Relaxed crystal structures

Cu5V2O10 (P-1), relaxed in r2SCAN+U:
{"group": "P-1", "cell": {"a": 5.309, "b": 5.308, "c": 7.906, "alpha": 91, "beta": 99, "gamma": 110.68}, "sites": [["Cu", "1a", 0, 0, 0], ["Cu", "2i", 0.2316, 0.1221, 0.6485], ["Cu", "2i", 0.4384, 0.733, 0.9256], ["V", "2i", 0.1402, 0.4616, 0.2875], ["O", "2i", 0.1116, 0.1948, 0.4156], ["O", "2i", 0.1649, 0.4836, 0.7517], ["O", "2i", 0.2345, 0.3734, 0.0965], ["O", "2i", 0.2989, 0.0245, 0.8856], ["O", "2i", 0.3841, 0.7428, 0.3759]]}
